Relaxed surfaces of Er2Pd2O7 (Fd-3m)

Miller indices refer to the conventional cell with roughly a = 10.1 Å. A slab's termination, or an adsorbate's site, needn't be the most stable one. Unless it was free, the lattice is the bulk crystal's, which may come from another functional.

A (111) slab (8 Er, 28 O and 8 Pd atoms), relaxed in r2SCAN with the first 19 atoms held:
44
Lattice="7.1205 0 0 -3.5603 6.1666 0 0 0 25.4543" pbc="T T F"
O 5.34 1.028 10.344
Er 0 0 11.071
Er 3.56 0 11.071
Er -1.78 3.083 11.071
Pd 1.78 3.083 11.071
O -1.78 5.139 11.797
O 0.249 2.199 12
O 3.312 2.199 12
O 1.78 4.852 12
O 3.809 0.144 13.454
O 6.872 0.144 13.454
O 5.34 2.796 13.454
Pd 0 2.056 13.978
Pd 3.56 2.056 13.978
Er -1.78 5.139 13.978
Pd 1.78 5.139 13.978
O 1.78 1.315 14.501
O 0.249 3.968 14.501
O 3.312 3.968 14.501
O 0.261 2.206 7.626
O 3.299 2.206 7.626
O 1.78 4.837 7.626
Er 5.34 1.028 8.196
Pd 1.78 1.076 8.193
Pd 0.042 4.087 8.193
Pd 3.518 4.087 8.193
O -1.78 3.332 8.679
O -3.344 6.042 8.679
O -0.216 6.042 8.679
O 1.78 1.304 10.17
O 0.24 3.973 10.17
O 3.321 3.973 10.17
O -0.25 1.911 15.921
O 3.81 1.911 15.921
O 1.78 5.427 15.921
O -1.78 5.139 16.122
Pd 5.34 1.028 16.907
Er 1.78 1.051 16.891
Er 0.02 4.099 16.891
Er 3.54 4.099 16.891
O 1.78 3.083 17.57
O 3.767 0.119 17.752
O 6.914 0.119 17.752
O 5.34 2.844 17.752

A (110) slab (12 Er, 42 O and 12 Pd atoms), relaxed in r2SCAN:
66
Lattice="7.1205 0 0 0 10.0699 0 0 0 25.9608" pbc="T T F"
Er 1.78 2.814 7.807
O 0.015 3.818 7.756
O 3.545 3.818 7.756
Pd 5.34 3.14 7.899
O 1.104 6.276 8.084
O 2.457 6.276 8.084
O 1.78 1.282 9.208
O 5.34 1.659 9.256
O 5.34 5.922 9.265
Pd 0.077 5.05 9.39
Pd 3.483 5.05 9.39
O 1.78 8.645 9.51
O 5.34 8.884 9.454
O 1.78 4.081 9.604
Er 0.022 9.938 9.673
Er 3.538 9.938 9.673
O 3.868 3.743 10.931
O 6.813 3.743 10.931
O 0.25 6.249 10.952
O 3.31 6.249 10.952
Er 5.34 7.383 11.034
Er 1.78 2.455 11.227
Pd 5.34 2.472 11.159
Pd 1.78 7.528 11.211
O 3.772 1.216 11.434
O 6.909 1.216 11.434
O 0.204 8.71 11.517
O 3.356 8.71 11.517
O 1.78 0.832 12.98
O 5.34 3.34 12.98
O 1.78 3.696 12.98
Er 3.578 4.996 12.98
Er 7.103 4.996 12.98
O 5.34 6.259 12.98
O 1.78 6.541 12.98
O 5.34 9.136 12.98
Pd 3.578 10.015 12.98
Pd 7.103 10.015 12.98
O 0.204 8.71 14.443
O 3.356 8.71 14.443
O 3.772 1.216 14.527
O 6.909 1.216 14.527
Er 1.78 2.455 14.734
Pd 1.78 7.528 14.75
Pd 5.34 2.472 14.801
Er 5.34 7.383 14.927
O 3.868 3.743 15.029
O 6.813 3.743 15.029
O 0.25 6.249 15.009
O 3.31 6.249 15.009
Er 0.022 9.938 16.288
Er 3.538 9.938 16.288
O 1.78 4.081 16.357
O 1.78 8.645 16.451
O 5.34 8.884 16.507
Pd 0.077 5.05 16.571
Pd 3.483 5.05 16.571
O 5.34 1.659 16.705
O 5.34 5.922 16.696
O 1.78 1.282 16.752
O 1.104 6.276 17.877
O 2.457 6.276 17.877
Pd 5.34 3.14 18.062
Er 1.78 2.814 18.154
O 0.015 3.818 18.205
O 3.545 3.818 18.205

A (331) slab (20 Er, 70 O and 20 Pd atoms), relaxed in r2SCAN with the first 42 atoms held:
110
Lattice="7.1205 0 0 3.5603 15.5188 0 0 0 26.576" pbc="T T F"
O 5.34 5.784 11.267
Pd 3.56 4.901 11.475
Pd 7.121 4.901 11.475
Pd 5.34 12.66 11.475
Er 8.901 12.66 11.475
O 1.78 4.018 11.683
O 3.809 11.492 12.005
O 6.872 11.492 12.005
O 1.78 1.225 12.341
O 5.34 1.567 12.26
Er 0 0 12.63
Er 3.56 0 12.63
Pd 1.78 7.759 12.63
Er 5.34 7.759 12.63
O 3.312 9.042 12.583
O 7.369 9.042 12.583
O 3.312 6.477 12.677
O 7.369 6.477 12.677
O 8.901 14.294 12.919
O 5.34 13.951 12.999
O 3.809 4.027 13.254
O 6.872 4.027 13.254
O 8.901 11.501 13.577
Er 1.78 2.859 13.785
Pd 5.34 2.859 13.785
Pd 3.56 10.618 13.785
Pd 7.121 10.618 13.785
O 5.34 9.735 13.993
O 3.809 1.691 14.316
O 6.872 1.691 14.316
O 1.78 7.285 14.571
O 5.34 6.943 14.651
Er 3.56 5.717 14.94
Er 7.121 5.717 14.94
Pd 5.34 13.477 14.94
Er 8.901 13.477 14.94
O 3.809 14.759 14.893
O 6.872 14.759 14.893
O 3.809 12.195 14.987
O 6.872 12.195 14.987
O 1.78 4.492 15.229
O 5.34 4.15 15.309
O 5.34 5.274 7.709
O 1.78 5.559 7.66
O 3.83 13.155 7.978
O 6.851 13.155 7.978
O 3.739 10.664 8.072
O 6.942 10.664 8.072
Pd 5.34 11.842 8.121
Er 8.901 11.908 8.105
Er 3.565 4.123 8.194
Er 7.116 4.123 8.194
O 1.78 2.877 8.277
O 5.34 2.547 8.351
O 3.35 8.014 8.621
O 7.33 8.014 8.621
O 5.34 15.472 9.012
Pd 1.78 6.91 9.115
Er 5.34 6.893 9.102
Pd 3.603 14.639 9.21
Pd 7.078 14.639 9.21
O 8.901 13.791 9.359
O 3.325 5.753 9.719
O 7.356 5.753 9.719
O 8.901 11.053 10.01
O 5.34 11.335 9.986
Er 3.529 9.672 10.138
Er 7.152 9.672 10.138
Er 1.78 1.989 10.212
Pd 5.34 2.05 10.279
O 3.799 3.304 10.302
O 6.882 3.304 10.302
O 3.804 0.745 10.359
O 6.877 0.745 10.359
O 5.34 8.567 10.591
O 8.901 8.231 10.67
O 3.79 13.825 10.961
O 6.891 13.825 10.961
O 3.319 9.739 15.546
O 7.362 9.739 15.546
O 1.78 1.686 15.906
Pd 3.554 0.795 16.131
Pd 7.126 0.795 16.131
Pd 8.901 8.637 16.12
Er 5.34 8.617 16.191
O 8.901 15.436 16.328
O 3.316 7.443 16.613
O 7.365 7.443 16.613
O 5.34 12.916 16.817
O 8.901 12.692 16.915
Er 1.78 3.6 17.209
Pd 5.34 3.571 17.16
O 3.771 4.833 17.157
O 6.91 4.833 17.157
O 3.818 2.373 17.307
O 6.863 2.373 17.307
Er 3.547 11.388 17.288
Er 7.134 11.388 17.288
O 5.34 10.242 17.539
O 8.901 9.962 17.648
O 3.843 15.369 17.862
O 6.838 15.369 17.862
O 5.34 7.244 18.235
Pd 3.562 6.427 18.309
Pd 7.119 6.427 18.309
Pd 5.34 14.133 18.271
Er 8.901 14.246 18.286
O 1.78 5.602 18.597
O 3.699 13.045 18.842
O 6.982 13.045 18.842

A (211) slab (20 Er, 70 O and 20 Pd atoms), relaxed in r2SCAN with the first 40 atoms held:
110
Lattice="7.1205 0 0 0 17.4416 0 0 0 25.5576" pbc="T T F"
O 3.809 0.93 10.867
O 6.872 0.93 10.867
O 3.809 14.011 10.867
O 6.872 14.011 10.867
O 1.78 2.383 11.464
O 1.78 6.744 11.464
Er 1.78 0 11.751
Pd 5.34 0 11.751
O 5.34 6.541 11.751
Pd 1.78 8.721 11.751
Er 5.34 8.721 11.751
O 5.34 10.901 11.751
O 1.78 10.698 12.038
O 1.78 15.058 12.038
O 3.809 3.431 12.635
O 6.872 3.431 12.635
O 3.809 16.512 12.635
O 6.872 16.512 12.635
Er 0 5.814 12.779
Er 3.56 5.814 12.779
Pd 0 14.535 12.779
Pd 3.56 14.535 12.779
O 0.249 8.197 12.922
O 3.312 8.197 12.922
O 0.249 12.557 12.922
O 3.312 12.557 12.922
O 5.34 0.93 13.52
O 5.34 14.011 13.52
O 1.78 0.727 13.807
Er 1.78 2.907 13.807
Pd 5.34 2.907 13.807
O 1.78 5.087 13.807
Pd 1.78 11.628 13.807
Er 5.34 11.628 13.807
O 5.34 4.884 14.094
O 5.34 9.245 14.094
O 0.249 10.698 14.691
O 3.312 10.698 14.691
O 0.249 15.058 14.691
O 3.312 15.058 14.691
O 5.34 0.643 7.553
Er 5.34 2.654 7.911
Pd 5.34 11.268 7.861
O 1.78 8.956 7.956
O 1.78 4.634 8.152
O 3.734 10.614 8.51
O 6.947 10.614 8.51
O 3.722 15.133 8.531
O 6.959 15.133 8.531
O 0.12 2.251 8.761
O 3.44 2.251 8.761
O 0.196 6.691 8.83
O 3.364 6.691 8.83
Pd 0.08 8.63 8.75
Pd 3.48 8.63 8.75
Er 3.698 17.353 8.822
Er 6.983 17.353 8.822
O 5.34 12.57 9.407
O 5.34 8.19 9.471
Pd 1.78 5.742 9.63
Pd 5.34 14.559 9.649
O 1.78 16.835 9.633
Er 5.34 5.901 9.743
O 1.78 12.432 9.728
Er 1.78 14.553 9.671
O 5.34 3.511 9.96
O 5.34 16.501 10.02
O 0.254 4.865 10.574
O 3.307 4.865 10.574
O 0.256 9.251 10.614
O 3.305 9.251 10.614
Pd 3.563 2.887 10.679
Pd 7.118 2.887 10.679
Er 0.045 11.711 10.696
Er 3.516 11.711 10.696
Pd 0.025 8.734 14.82
Pd 3.535 8.734 14.82
O 3.809 2.35 14.935
O 6.872 2.35 14.935
O 3.813 6.747 14.968
O 6.868 6.747 14.968
Er 0.096 17.335 14.998
Er 3.465 17.335 14.998
O 1.78 8.11 15.464
O 1.78 12.566 15.526
Er 1.78 5.848 15.824
Er 5.34 14.435 15.834
Pd 5.34 5.799 15.883
O 5.34 12.216 15.938
Pd 1.78 14.545 15.87
O 1.78 3.431 16.064
O 1.78 16.483 16.149
O 5.34 16.65 16.073
O 3.735 4.9 16.667
O 6.946 4.9 16.667
O 3.807 9.297 16.747
O 6.874 9.297 16.747
Pd 3.602 2.956 16.759
Pd 7.078 2.956 16.759
Er 0.206 11.785 16.816
Er 3.355 11.785 16.816
O 0.104 1.001 17.034
O 3.456 1.001 17.034
O 0.131 13.99 17.002
O 3.429 13.99 17.002
Pd 5.34 8.486 17.291
O 5.34 2.647 17.616
O 5.34 6.733 17.64
Er 5.34 0.448 17.768
O 1.78 11.246 18.02
